Relaxed surfaces of NaV2O5 (C2/m)

Miller indices refer to the conventional cell with roughly a = 15.8 Å, b = 3.6 Å, c = 9.9 Å, beta = 133.2°. A slab's termination, or an adsorbate's site, needn't be the most stable one. Unless it was free, the lattice is the bulk crystal's, which may come from another functional.

A (100) slab (8 Na, 40 O and 16 V atoms), relaxed in r2SCAN with the first 20 atoms held:
64
Lattice="7.2416 0 0 -3.6141 9.8526 0 0 0 26.3279" pbc="T T F"
V 0.002 3.274 11.284
V 3.623 3.274 11.284
O 0.002 5.046 11.617
O 3.622 5.046 11.617
O -1.807 9.612 11.643
O 1.814 9.612 11.643
O 0.001 2.607 12.742
O 3.621 2.607 12.742
Na -0.002 0.268 13.164
Na 3.619 0.268 13.164
Na -1.809 5.194 13.164
Na 1.812 5.194 13.164
O 0.002 7.781 13.586
O 3.623 7.781 13.586
O 1.809 0.777 14.685
O 5.43 0.777 14.685
O 0.001 5.343 14.711
O 3.622 5.343 14.711
V 0.001 7.114 15.044
V 3.622 7.114 15.044
O 1.875 2.525 7.804
O 5.356 2.561 7.82
Na 1.847 4.72 7.841
Na 0.006 9.652 7.773
O 5.455 0.134 8.948
O 0.055 5.516 8.889
O 3.594 5.553 8.908
O 1.784 0.116 8.958
V 1.801 1.872 9.276
V 5.434 1.904 9.262
O 0.007 8.235 9.814
O 0.005 1.935 9.87
O 3.612 1.883 9.894
O 3.63 8.228 9.965
V 0.007 6.322 10.283
V 3.625 6.332 10.317
V -1.813 8.729 10.3
V 1.828 8.744 10.293
O 1.813 3.29 10.647
O 5.432 3.268 10.694
O -1.794 6.819 10.696
O 1.803 6.827 10.701
O 1.797 3.569 15.632
O 5.442 3.562 15.626
O 1.813 7.12 15.634
O -1.81 7.099 15.681
V 5.416 1.644 16.035
V 1.815 1.66 16.028
V -0.004 4.067 16.045
V 3.62 4.057 16.011
O 3.614 2.16 16.363
O 3.632 8.505 16.433
O -0.004 2.153 16.514
O -0.002 8.454 16.458
V -1.799 8.517 17.052
V 1.81 8.485 17.066
O 1.833 0.42 17.37
O 5.404 0.402 17.38
O 3.65 4.836 17.42
O -0.052 4.873 17.439
Na -1.844 5.669 18.487
O 1.889 7.828 18.508
O -1.872 7.864 18.524
Na -0.003 0.736 18.555

A (111) slab (8 Na, 40 O and 16 V atoms), relaxed in r2SCAN with the first 28 atoms held:
64
Lattice="7.9606 0 0 2.3543 8.8716 0 0 0 27.5335" pbc="T T F"
O 5.555 0.615 11.404
O 6.177 3.778 11.498
O 6.454 7.079 11.592
O 3.157 8.476 11.619
V 7.727 3.787 11.947
Na 4.333 2.44 12.313
Na 9.491 6.876 12.313
V 0.94 1.093 12.68
O 7.864 5.275 13.008
O 4.567 6.672 13.035
O 2.49 1.102 13.129
O 3.111 4.265 13.223
O 7.925 2.609 13.449
V 6.467 6.36 13.357
O 7.878 0.275 14.084
V 3.73 5.396 14.177
O 7.086 7.491 14.31
O 5.353 1.782 14.405
O 5.63 5.084 14.498
O 2.333 6.481 14.525
V 6.902 1.791 14.853
Na 3.509 0.444 15.22
Na 8.667 4.88 15.22
V 2.47 7.969 15.587
O 7.04 3.279 15.915
O 3.743 4.677 15.942
O 4.02 7.978 16.035
O 2.287 2.269 16.13
O 4.887 8.36 7.387
O 1.739 4.665 8.411
V 3.053 0.525 8.472
O 4.807 0.546 8.642
O 1.863 1.825 8.628
O 7.053 5.438 8.715
V 8.567 5.691 9.223
Na 5.126 4.524 9.457
Na 7.828 0.507 9.579
O 8.74 7.374 9.749
V 1.927 3.286 9.804
O 5.313 8.633 10.118
O 3.453 3.233 10.322
V 7.25 8.464 10.347
O 3.913 6.224 10.356
O 8.826 4.734 10.715
O 0.764 2.306 11.121
V 4.542 7.363 11.287
V 5.655 4.393 16.246
O 7.079 0.579 16.413
O 9.332 7.022 16.818
V 2.947 3.292 17.187
O 6.284 5.532 17.177
O 6.744 8.523 17.212
O 4.884 3.122 17.415
V 8.269 8.47 17.73
O 1.457 4.381 17.784
Na 7.976 2.377 17.955
Na 5.071 7.232 18.077
V 1.629 6.064 18.311
O 3.144 6.318 18.818
O 5.98 1.06 18.905
O 3.035 2.338 18.892
V 4.789 2.359 19.062
O 8.458 7.09 19.122
O 5.31 3.395 20.146

A (001) slab (8 Na, 40 O and 16 V atoms, net moment 0.6 μB), relaxed in r2SCAN with the first 28 atoms held:
64
Lattice="7.2416 0 0 1.8118 7.7517 0 0 0 28.3308" pbc="T T F"
V 3.615 2.538 11.801
V 7.235 2.538 11.801
O 1.804 1.911 11.922
O 5.425 1.911 11.922
O 3.613 4.13 12.063
O 7.233 4.13 12.063
Na 1.803 5.6 12.704
Na 5.424 5.6 12.704
O 3.615 7.07 13.346
O 7.235 7.07 13.346
O 3.611 1.537 13.487
O 7.232 1.537 13.487
V 1.801 0.91 13.607
V 5.421 0.91 13.607
O 1.801 4.346 14.723
O 5.421 4.346 14.723
O 1.8 1.051 15.435
O 5.421 1.051 15.435
O 1.802 6.932 16.12
O 5.422 6.932 16.12
V 1.799 4.981 16.196
V 5.42 4.981 16.196
Na 3.61 2.299 16.361
Na 7.231 2.299 16.361
V 3.612 7.368 16.526
V 7.233 7.368 16.526
O 3.61 5.418 16.602
O 7.231 5.418 16.602
O 3.617 3.076 7.461
O 7.231 3.075 7.461
Na 1.801 1.302 8.121
Na 5.422 1.302 8.092
O 1.802 7.627 8.213
O 5.425 7.628 8.214
V 3.614 3.815 8.883
V 7.234 3.814 8.883
O 3.614 5.747 8.87
O 7.234 5.746 8.87
O 1.803 4.226 9.173
O 5.424 4.227 9.179
V 1.803 6.305 9.198
V 5.425 6.306 9.199
O 3.612 2.421 10
O 7.237 2.421 9.999
O 1.803 6.82 10.729
O 5.423 6.822 10.73
O 1.79 3.552 17.267
O 5.429 3.562 17.27
O 1.791 0.243 18.013
O 5.429 0.241 18.013
O 3.609 2.749 19.053
O 7.238 2.833 19.134
V 1.799 3.502 19.126
V 5.422 3.5 19.139
O 1.82 5.06 19.568
O 5.39 5.057 19.585
Na 3.582 6.64 19.911
Na 7.258 6.627 19.902
O 3.626 0.167 20.647
V 3.519 1.785 20.669
O 7.225 0.161 20.785
V 7.155 1.799 20.762
O 5.347 2.444 20.836
O 1.807 2.451 20.877

A (20-1) slab (16 Na, 80 O and 32 V atoms, net moment 0.2 μB), relaxed in r2SCAN with the first 52 atoms held:
128
Lattice="7.6226 0 0 3.4499 14.0663 0 0 0 30.1353" pbc="T T F"
V 3.602 0.987 12.183
V 4.465 4.503 12.183
V 5.327 8.02 12.183
V 6.19 11.536 12.183
O 5.377 0.552 12.328
O 6.24 4.069 12.328
O 7.102 7.585 12.328
O 7.964 11.102 12.328
O 0.957 3.496 13.515
O 1.819 7.012 13.515
O 2.682 10.529 13.515
O 3.544 14.046 13.515
O 3.111 1.105 13.715
O 3.973 4.622 13.715
O 4.836 8.138 13.715
O 5.698 11.655 13.715
V 6.208 0.348 13.914
V 7.07 3.864 13.914
V 7.933 7.381 13.914
V 8.795 10.898 13.914
O 6.184 2.218 14.283
O 7.046 5.735 14.283
O 7.909 9.251 14.283
O 8.771 12.768 14.283
Na 2.705 3.07 15.068
Na 3.568 6.586 15.068
Na 4.43 10.103 15.068
Na 5.293 13.619 15.068
O 5.987 0.405 15.853
O 6.849 3.921 15.853
O 7.712 7.438 15.853
O 8.574 10.954 15.853
V 5.963 2.275 16.221
V 6.825 5.791 16.221
V 7.688 9.308 16.221
V 8.55 12.824 16.221
O 1.437 1.518 16.42
O 2.299 5.034 16.42
O 3.162 8.551 16.42
O 4.024 12.067 16.42
O 4.454 2.643 16.62
O 5.316 6.16 16.62
O 6.179 9.676 16.62
O 7.041 13.193 16.62
O 6.793 2.071 17.808
O 7.656 5.587 17.808
O 8.518 9.104 17.808
O 9.381 12.62 17.808
V 0.946 1.636 17.952
V 1.808 5.153 17.952
V 2.671 8.669 17.952
V 3.533 12.186 17.952
O 3.784 13.941 6.917
O 9.822 11.201 7.27
Na 3.378 0.817 7.474
O 7.829 2.497 7.71
O 5.569 0.729 7.824
Na 4.273 4.645 7.841
O 9.362 8.516 7.786
O 8.663 5.424 7.885
V 7.202 0.743 8.033
V 2.568 10.026 8.251
V 7.787 3.983 8.566
V 8.554 7.106 8.556
O 4.373 9.927 8.624
O 3.14 2.894 8.724
O 3.857 6.605 8.794
O 7.016 7.44 8.789
O 6.252 4.433 8.856
O 6.01 13.396 8.881
O 7.611 0.174 9.717
O 9.945 10.502 9.922
O 8.42 3.665 10.143
O 9.159 7.013 10.182
V 5.201 13.619 10.239
V 2.64 3.07 10.272
V 3.419 6.639 10.339
V 4.245 10.121 10.338
Na 9.496 12.718 10.815
O 3.074 4.843 10.89
O 2.106 1.342 10.96
Na 7.305 5.67 11.045
O 4.626 11.874 10.954
O 3.745 8.439 11.074
Na 7.328 1.925 11.398
Na 8.886 9.006 11.436
O 4.928 6.286 11.531
O 5.758 9.776 11.464
O 4.038 2.737 11.558
O 6.597 13.28 11.599
O 1.4 3.409 18.537
O 3.07 10.403 18.604
O 3.96 13.952 18.577
Na 4.842 0.697 18.737
O 2.239 6.913 18.671
Na 6.734 7.683 18.699
O 4.253 8.25 19.061
Na 8.315 11.019 19.09
O 2.442 1.28 19.175
O 3.372 4.815 19.181
O 4.924 11.846 19.246
Na 6.125 3.971 19.321
V 3.753 6.568 19.797
V 4.579 10.05 19.796
V 2.797 3.07 19.896
V 5.357 13.619 19.864
O 6.461 9.676 19.954
O 7.2 13.024 19.992
O 5.675 6.187 20.213
O 4.559 2.449 20.418
O 1.988 3.293 21.254
O 8.604 9.249 21.346
O 4.141 10.084 21.341
O 9.369 12.256 21.279
O 4.858 13.795 21.411
O 3.625 6.762 21.511
V 7.067 9.583 21.579
V 7.834 12.706 21.569
V 5.43 6.663 21.884
V 4.968 1.88 22.102
O 6.601 1.893 22.311
O 6.258 8.173 22.35
O 6.958 11.264 22.251
Na 3.725 12.044 22.294
O 4.341 0.125 22.426
Na 1.17 1.806 22.661
O 5.799 5.488 22.866
O 4.214 2.748 23.219

A (51-2) slab (20 Na, 100 O and 40 V atoms), relaxed in r2SCAN with the first 74 atoms held:
160
Lattice="7.6226 0 0 0.9729 22.8864 0 0 0 29.0064" pbc="T T F"
V 4.113 11.004 11.825
V 8.41 22.447 11.825
O 2.123 7.583 12.117
Na 0.855 9.641 12.15
O 6.421 19.026 12.117
Na 5.153 21.085 12.15
O 2.912 0.256 12.183
O 7.21 11.7 12.183
V 5.22 8.279 12.475
V 1.896 19.722 12.475
O 3.025 4.908 12.628
O 7.323 16.352 12.628
O 6.729 8.286 13.018
O 3.404 19.729 13.018
O 7.406 3.387 13.136
O 4.081 14.83 13.136
O 7.462 0.704 13.35
V 1.558 3.807 13.319
Na 5.898 5.226 13.327
V 2.615 6.646 13.334
O 4.334 9.749 13.303
O 4.137 12.147 13.35
V 5.856 15.25 13.319
Na 2.573 16.669 13.327
V 6.912 18.089 13.334
O 1.009 21.192 13.303
O 4.39 7.065 13.518
O 1.065 18.509 13.518
O 5.066 2.167 13.635
O 1.741 13.61 13.635
O 1.148 5.544 14.025
O 5.446 16.987 14.025
V 6.575 2.174 14.178
V 3.25 13.617 14.178
Na 3.318 0.811 14.503
O 2.049 2.87 14.537
O 1.261 10.196 14.47
Na 7.615 12.254 14.503
O 6.347 14.313 14.537
O 5.559 21.639 14.47
V 4.358 10.892 14.828
V 1.033 22.335 14.828
O 2.162 7.521 14.981
O 6.46 18.965 14.981
O 5.867 10.899 15.372
O 2.542 22.342 15.372
O 6.543 6 15.489
O 3.218 17.444 15.489
O 6.796 0.919 15.656
O 6.599 3.317 15.703
V 0.696 6.42 15.672
Na 5.035 7.839 15.68
V 1.752 9.259 15.687
O 3.471 12.362 15.656
O 3.274 14.76 15.703
V 4.993 17.863 15.672
Na 1.71 19.283 15.68
V 6.05 20.702 15.687
O 3.527 9.679 15.871
O 7.825 21.122 15.871
O 4.204 4.78 15.988
O 0.879 16.223 15.988
O 7.908 8.157 16.378
O 4.583 19.601 16.378
V 5.712 4.787 16.531
V 2.388 16.23 16.531
O 3.723 1.366 16.823
O 8.021 12.809 16.823
Na 2.455 3.424 16.856
O 1.187 5.483 16.89
Na 6.753 14.868 16.856
O 5.485 16.926 16.89
V 6.82 2.062 17.182
V 3.495 13.505 17.182
O 3.707 2.052 7.273
O 5.174 22.142 7.74
O 2.457 20.806 8.233
Na 7.526 21.969 8.245
V 4.173 1.136 8.478
O 5.816 1.226 8.659
O 2.474 18.003 8.671
O 5.881 6.914 8.754
V 3.967 21.458 8.781
O 7.664 19.668 8.948
O 3.214 8.192 9.021
O 2.66 0.166 9.441
V 1.579 19.6 9.431
V 4.716 8.166 9.575
O 2.693 4.896 9.723
O 6.94 16.374 9.714
Na 1.658 6.835 9.906
Na 5.882 18.458 9.884
O 4.591 20.427 9.892
O 3.734 2.212 10.116
O 7.849 13.5 10.096
V 6.004 5.838 10.162
V 2.662 17.153 10.155
O 5.039 12.183 10.614
O 4.199 17.065 10.649
Na 6.185 2.153 10.736
O 5.21 4.377 10.731
O 1.839 15.681 10.691
O 0.575 0.817 10.837
V 3.361 3.969 10.841
O 7.473 5.862 10.83
Na 2.503 13.425 10.827
V 7.571 15.409 10.809
O 5.068 9.46 10.909
V 2.344 1.2 11.008
O 1.829 18.455 11.042
O 1.631 20.908 10.952
O 4.921 6.995 11.058
V 6.618 12.749 11.075
O 2.58 11.043 11.308
O 6.882 22.45 11.319
O 2.002 2.922 11.707
O 6.224 14.337 11.744
O 1.308 10.143 17.299
O 5.682 21.615 17.263
O 0.73 2.023 17.698
O 5.024 13.502 17.688
V 4.315 0.317 17.932
O 6.011 6.071 17.949
V 0.966 11.866 17.998
O 2.454 17.497 17.965
O 5.865 3.606 18.097
O 2.652 15.044 18.054
O 3.46 7.204 18.177
V 7.572 9.096 18.166
O 2.735 12.249 18.169
V 4.335 20.543 18.197
Na 1.78 22.527 18.179
O 5.723 8.689 18.275
Na 4.748 10.912 18.271
O 2.445 20.271 18.316
O 5.894 0.882 18.392
O 7.707 18.887 18.357
V 4.929 7.227 18.844
O 7.199 10.853 18.891
V 1.621 18.799 18.851
O 4.057 22.452 18.911
Na 1.652 6.23 19.1
O 7.315 15.525 19.114
Na 6.024 17.494 19.123
O 0.617 8.17 19.283
O 4.966 19.578 19.293
V 6.217 4.9 19.432
O 0.65 12.899 19.565
V 2.704 16.352 19.575
O 7.719 4.874 19.985
O 4.241 16.285 20.059
V 7.939 14.494 20.225
O 5.052 6.151 20.253
O 5.117 11.839 20.348
O 1.809 17.949 20.336
V 6.76 11.93 20.528
Na 4.38 13.983 20.761
O 1.826 15.146 20.773
O 6.732 13.811 21.266
O 7.226 11.014 21.733

A (31-1) slab (8 Na, 40 O and 16 V atoms), relaxed in r2SCAN with the first 30 atoms held:
64
Lattice="7.6226 0 0 -2.4624 9.1383 0 0 0 25.9445" pbc="T T F"
O 3.025 3.711 10.742
O -0.217 2.11 10.841
O 2.123 6.427 10.936
O 5.066 0.803 11.009
V 1.558 2.468 11.126
V 6.575 0.669 11.536
Na 5.898 3.838 11.499
V 5.22 7.007 11.462
Na 0.855 8.407 11.499
V 2.615 5.208 11.872
O -0.893 6.874 11.989
O 2.049 1.249 12.061
O 4.39 5.566 12.157
O 1.148 3.965 12.256
O 4.334 8.214 12.641
O 6.599 1.381 13.304
O 2.162 5.63 13.689
O -1.079 4.029 13.788
O 1.261 8.346 13.883
O 4.204 2.722 13.956
V 0.696 4.387 14.073
Na 2.455 1.188 14.446
Na 5.035 5.757 14.446
V 4.358 8.926 14.409
V 5.712 2.588 14.482
V 1.752 7.127 14.818
O -1.756 8.793 14.936
O 1.187 3.168 15.008
O 3.527 7.485 15.104
O 0.285 5.884 15.203
O 5.905 6.34 7.363
O 3.593 1.593 7.603
O 0.856 0.032 7.675
O 2.665 4.459 7.927
O 3.512 7.949 7.995
V 2.36 0.589 8.333
Na 5.819 1.244 8.345
V 5.032 7.724 8.477
V 6.033 5.125 8.58
Na 1.682 6.464 8.62
V 3.293 3.248 8.748
O 5.187 3.577 8.731
O -0.068 4.925 9.088
O 0.535 8.477 9.167
O 1.913 1.976 9.358
O 5.173 6.183 9.736
O 4.994 8.56 10.302
O 5.938 1.035 15.642
O 5.76 3.413 16.208
O 1.397 7.62 16.586
O 2.775 1.118 16.777
O 3.378 4.67 16.857
O 5.746 6.018 17.214
V 0.017 6.347 17.197
Na 1.628 3.131 17.325
V 4.9 4.47 17.365
V 5.9 1.871 17.468
Na 5.114 8.352 17.599
V 0.95 9.006 17.611
O -0.201 1.646 17.949
O 0.645 5.136 18.018
O 4.916 0.425 18.27
O -0.283 8.002 18.341
O 5.028 3.255 18.581

A (311) slab (12 Na, 60 O and 24 V atoms), relaxed in r2SCAN with the first 52 atoms held:
96
Lattice="9.4642 0 0 -3.3263 9.9584 0 0 0 30.563" pbc="T T F"
V -0.961 4.607 11.739
O 3.611 3.112 11.766
V -1.254 7.576 12.29
O 3.637 9.07 12.263
O 1.694 1.143 12.403
V 3.09 2.278 13.032
O -1.077 3.319 13.038
O -0.436 5.946 13.01
Na 6.326 2.119 13.104
O 2.421 6.193 13.07
Na 4.663 7.098 13.104
O -2.559 8.002 13.137
O 4.265 0.918 13.169
V 0.098 1.959 13.175
O 0.298 8.249 13.197
O 1.494 3.094 13.804
O 5.689 5.125 13.944
V 1.116 6.62 13.917
O 9.041 1.125 14.441
V 0.823 9.588 14.468
O 3.771 3.156 14.581
V 5.167 4.29 15.21
O 1 5.332 15.216
O 1.641 7.959 15.188
O 4.498 8.206 15.248
O 2.844 0.057 15.315
O 6.343 2.93 15.347
Na -1.061 4.131 15.281
Na -2.724 9.111 15.281
O 5.702 0.304 15.375
V 2.175 3.972 15.353
O 3.571 5.107 15.982
O -1.698 7.138 16.122
V 3.193 8.633 16.095
V 6.227 1.643 16.646
O 1.654 3.138 16.619
O 5.849 5.169 16.759
O 7.045 0.013 17.366
O 0.437 0.26 17.426
V 7.245 6.303 17.388
O 3.077 7.345 17.394
Na 2.68 1.165 17.459
O 4.922 2.07 17.493
O -1.044 4.943 17.525
V 4.252 5.985 17.531
Na 1.016 6.144 17.459
O 7.779 2.317 17.553
O 5.649 7.12 18.16
V 8.597 0.687 18.273
O 0.379 9.151 18.3
V -1.16 3.656 18.824
O 3.731 5.15 18.797
O 5.243 8.84 7.361
O 7.647 2.436 8.701
V 4.952 8.212 8.789
O 5.786 6.654 8.882
O 5.334 3.9 9.125
Na -1.573 7.57 9.075
O 3.406 8.675 9.484
O 1.62 1.178 9.638
V 6.45 2.686 9.712
O 5.842 9.14 10.082
V 5.888 5.368 10.256
O 6.151 1.186 10.63
V 1.064 0.317 10.833
O 0.356 4.294 10.875
V 4.162 9.797 10.919
O 6.932 3.841 11.008
Na 2.563 4.947 11.013
O -1.854 6.211 10.982
O -1.082 8.868 10.954
O 4.663 5.826 11.199
Na 1.161 9.634 11.19
O 8.887 1.081 11.608
O -1.558 7.161 18.969
O 2.667 2.456 19.333
Na 2.859 8.625 19.444
O -0.216 2.095 19.469
Na 4.778 3.257 19.463
O 5.093 9.355 19.538
O 0.391 4.448 19.576
V -0.161 8.443 19.649
V 6.256 7.98 19.72
O 7.005 3.996 19.77
O 1.189 7.084 19.968
V 1.449 2.879 20.299
O -1.85 9.12 20.384
V 0.909 5.58 20.855
O 5.727 7.074 20.935
O 0.516 9.533 21.098
O 2.061 4.43 21.405
O 1.627 1.672 21.694
Na 7 5.398 21.685
V 2.27 0.055 21.764
O -0.313 5.783 21.901
O -1.356 9.35 23.174

A (311) slab (20 Na, 100 O and 40 V atoms), relaxed in r2SCAN with the first 52 atoms held:
160
Lattice="9.4642 0 0 -3.3263 9.9584 0 0 0 39.2748" pbc="T T F"
O -1.698 7.138 16.122
V 3.193 8.633 16.095
V 6.227 1.643 16.646
O 1.654 3.138 16.619
O 5.849 5.169 16.759
O 7.045 0.013 17.366
O 0.437 0.26 17.426
V 7.245 6.303 17.388
O 3.077 7.345 17.394
Na 2.68 1.165 17.459
O 4.922 2.07 17.493
O -1.044 4.943 17.525
V 4.252 5.985 17.531
Na 1.016 6.144 17.459
O 7.779 2.317 17.553
O 5.649 7.12 18.16
V 8.597 0.687 18.273
O 0.379 9.151 18.3
V -1.16 3.656 18.824
O 3.731 5.15 18.797
O -1.538 7.181 18.937
O -0.342 2.026 19.544
O 2.515 2.273 19.604
Na 4.757 3.178 19.637
Na 3.094 8.157 19.637
V -0.142 8.316 19.566
O 5.155 9.358 19.572
O 6.999 4.082 19.671
O 0.392 4.329 19.731
O 1.033 6.956 19.703
V 6.33 7.998 19.709
O -1.738 9.132 20.338
O 5.783 1.205 20.478
V 1.21 2.7 20.451
V 0.917 5.668 21.002
O 5.808 7.163 20.975
O 0.539 9.194 21.115
V 5.261 0.371 21.744
O 1.735 4.039 21.722
Na 8.497 0.211 21.815
O 1.094 1.412 21.75
O 4.592 4.286 21.782
Na 6.834 5.191 21.815
O -0.388 6.095 21.849
V 2.269 0.052 21.887
O 2.469 6.342 21.909
O 3.11 8.969 21.881
O 3.665 1.187 22.516
V 3.287 4.713 22.629
O 7.86 3.218 22.656
V 2.994 7.681 23.18
O -1.579 9.176 23.153
O 5.295 8.786 7.245
O 7.551 2.452 8.536
V 5.02 8.239 8.709
O 5.826 6.674 8.875
Na -1.506 7.597 9.026
O 5.299 3.938 9.192
O 3.48 8.726 9.408
O 1.78 1.235 9.578
V 6.486 2.743 9.677
O 5.93 9.225 9.943
V 5.955 5.41 10.257
O 6.221 1.237 10.59
V 1.161 0.372 10.74
V 4.245 9.858 10.803
O 7.132 3.932 10.855
O 0.506 4.579 10.851
O -1.035 8.906 10.901
Na 2.725 4.972 10.962
O -1.814 6.316 10.962
Na 1.233 9.647 11.188
O 4.783 5.861 11.27
O 8.974 1.169 11.454
V -0.846 4.763 11.698
O 3.654 3.099 11.786
O 3.744 9.166 12.183
V -1.3 7.652 12.264
O 1.763 1.152 12.359
O -0.936 3.369 12.948
V 0.127 1.97 13.05
V 3.158 2.248 13.039
O 2.36 6.269 12.975
O -0.541 6.04 13.089
O -2.607 8.149 13.064
O 0.315 8.302 13.148
O 4.331 0.92 13.175
Na 4.646 7.166 13.154
Na 6.607 1.559 13.344
O 1.538 3.023 13.808
V 1.094 6.664 13.896
O 5.742 5.174 14.004
O 8.952 1.081 14.233
V 0.806 9.589 14.5
O 3.784 3.161 14.58
Na -1.207 4.501 15.02
V 5.183 4.284 15.213
O 1.018 5.318 15.172
O 1.62 7.959 15.204
O 2.817 0.09 15.318
O 6.361 2.932 15.338
V 2.167 3.958 15.342
O 4.502 8.209 15.252
Na -2.739 9.156 15.258
O 5.731 0.305 15.354
O 3.57 5.092 15.985
O 5.943 1.265 23.289
V 7.346 2.397 23.931
O 3.156 3.423 23.937
O 3.783 6.048 23.926
O 6.696 6.248 23.963
Na -0.544 7.159 24.024
O 1.688 8.105 24.027
O 8.501 1.032 24.092
V 4.332 2.072 24.064
O 4.578 8.348 24.051
Na 1.255 1.865 24.242
O 5.734 3.19 24.71
V 5.385 6.721 24.78
O 0.586 5.265 25.028
O 3.768 1.178 25.267
V 5.078 9.648 25.357
O 7.991 3.325 25.464
Na 2.918 4.833 25.911
O 5.193 5.445 26.123
O 5.883 8.035 26.099
Na 1.516 9.138 26.136
O 7.109 0.068 26.246
O 0.507 0.335 26.249
V 6.377 4.12 26.237
V -0.061 4.382 26.211
O -0.698 8.204 26.205
O 0.987 2.975 26.314
O -1.684 5.227 26.857
V -1.989 8.679 27.048
O 2.483 7.133 27.077
O 5.933 3.27 27.513
V 0.9 1.612 27.604
O 0.551 5.161 27.817
O 4.752 0.535 28.001
O 1.919 0.088 28.226
Na 6.85 1.31 28.175
Na 4.967 6.696 28.176
O -2.244 7.42 28.294
O 2.415 2.458 28.381
V -1.105 6.005 28.501
V 1.946 6.481 28.467
O -0.403 1.897 28.56
O 3.297 5.135 28.759
V 3.573 0.945 29.022
O 0.253 7.134 29.22
V 2.998 3.614 29.599
O -1.682 5.073 29.671
O 2.638 7.595 29.867
O 4.192 2.485 30.112
Na -0.34 3.408 30.4
O 0.457 9.708 30.418
V 1.071 8.086 30.544
O 1.814 3.828 30.689
O 0.803 7.494 31.99

A (20-3) slab (16 Na, 80 O and 32 V atoms), relaxed in r2SCAN with the first 50 atoms held:
128
Lattice="7.2416 0 0 1.8079 18.1881 0 0 0 26.8426" pbc="T T F"
O 3.613 7.935 11.297
O 7.233 7.935 11.297
Na 1.803 9.539 11.294
Na 5.424 9.539 11.294
O 3.615 11.143 11.29
O 7.235 11.143 11.29
V 3.611 17.473 11.622
V 7.232 17.473 11.622
V 3.615 6.372 11.698
V 7.235 6.372 11.698
O 1.801 18.036 11.819
O 5.422 18.036 11.819
O 3.615 2.778 12.058
O 7.235 2.778 12.058
O 1.804 5.847 12.061
O 5.425 5.847 12.061
O 3.612 13.569 12.506
O 7.233 13.569 12.506
Na 1.801 15.084 12.852
Na 5.422 15.084 12.852
O 3.611 16.599 13.199
O 7.232 16.599 13.199
O 3.611 6.133 13.644
O 7.232 6.133 13.644
O 1.801 9.202 13.647
O 5.421 9.202 13.647
O 1.802 12.131 13.886
O 5.422 12.131 13.886
V 1.801 5.608 14.006
V 5.421 5.608 14.006
V 3.612 12.694 14.082
V 7.233 12.694 14.082
O 1.801 0.837 14.414
O 5.422 0.837 14.414
Na 3.612 2.441 14.411
Na 7.233 2.441 14.411
O 1.803 4.045 14.407
O 5.424 4.045 14.407
V 1.799 10.376 14.739
V 5.42 10.376 14.739
V 3.611 17.463 14.815
V 7.231 17.463 14.815
O 3.61 10.939 14.936
O 7.231 10.939 14.936
O 3.611 13.868 15.175
O 7.231 13.868 15.175
O 1.8 16.937 15.178
O 5.421 16.937 15.178
O 1.8 6.472 15.623
O 5.421 6.472 15.623
O 1.78 2.133 7.247
O 5.401 2.133 7.246
O 3.64 8.005 7.391
O 7.261 8.005 7.391
O 3.618 5.032 7.475
O 7.238 5.032 7.475
V 3.696 1.816 7.754
V 7.317 1.816 7.755
V 1.866 8.495 7.875
V 5.487 8.495 7.875
O 0.027 0.201 7.977
O 3.648 0.2 7.975
O 1.802 15.081 8.134
O 5.422 15.082 8.135
Na 3.639 16.801 8.304
Na 7.26 16.8 8.304
V 3.613 6.258 8.475
V 7.234 6.258 8.475
V 1.895 13.57 8.709
V 5.516 13.57 8.709
O 1.802 6.869 8.777
O 5.422 6.869 8.777
O 3.643 12.919 8.825
O 7.264 12.919 8.825
O 1.806 9.742 8.877
O 5.426 9.742 8.877
O 3.642 2.495 9.346
O 7.262 2.497 9.346
O 3.616 5.468 10.142
O 7.237 5.468 10.142
Na 1.805 3.982 10.317
Na 5.427 3.982 10.314
O 3.612 16.282 10.53
O 7.233 16.282 10.53
O 1.796 13.364 10.561
O 5.417 13.364 10.561
O 1.808 1.017 10.71
O 5.428 1.017 10.71
V 3.609 12.701 10.873
V 7.23 12.701 10.873
V 3.612 1.57 10.983
V 7.233 1.57 10.984
O 1.81 9.556 16.417
O 5.431 9.556 16.417
Na 3.617 7.957 16.526
Na 7.237 7.956 16.521
O 3.612 2.191 16.709
O 7.233 2.191 16.709
O 3.611 17.083 16.717
O 7.232 17.083 16.717
O 3.612 5.193 17.132
O 7.233 5.193 17.131
V 1.802 5.673 17.225
V 5.423 5.673 17.225
V 1.801 16.689 17.213
V 5.422 16.689 17.213
Na 3.616 13.629 17.501
Na 7.237 13.628 17.501
O 1.802 15.101 17.623
O 5.423 15.101 17.623
O 1.82 11.902 17.715
O 5.44 11.902 17.715
V 3.612 3.267 17.923
V 7.233 3.267 17.923
O 1.801 3.905 18.02
O 5.422 3.905 18.02
V 1.84 10.31 17.994
V 5.461 10.311 17.994
O 1.801 6.962 18.186
O 5.423 6.962 18.186
O 3.601 9.949 18.461
O 7.222 9.95 18.462
O 1.8 17.579 18.588
O 5.421 17.579 18.588
Na 1.802 0.834 18.974
Na 5.423 0.834 18.976
O 3.612 2.374 19.298
O 7.233 2.374 19.298
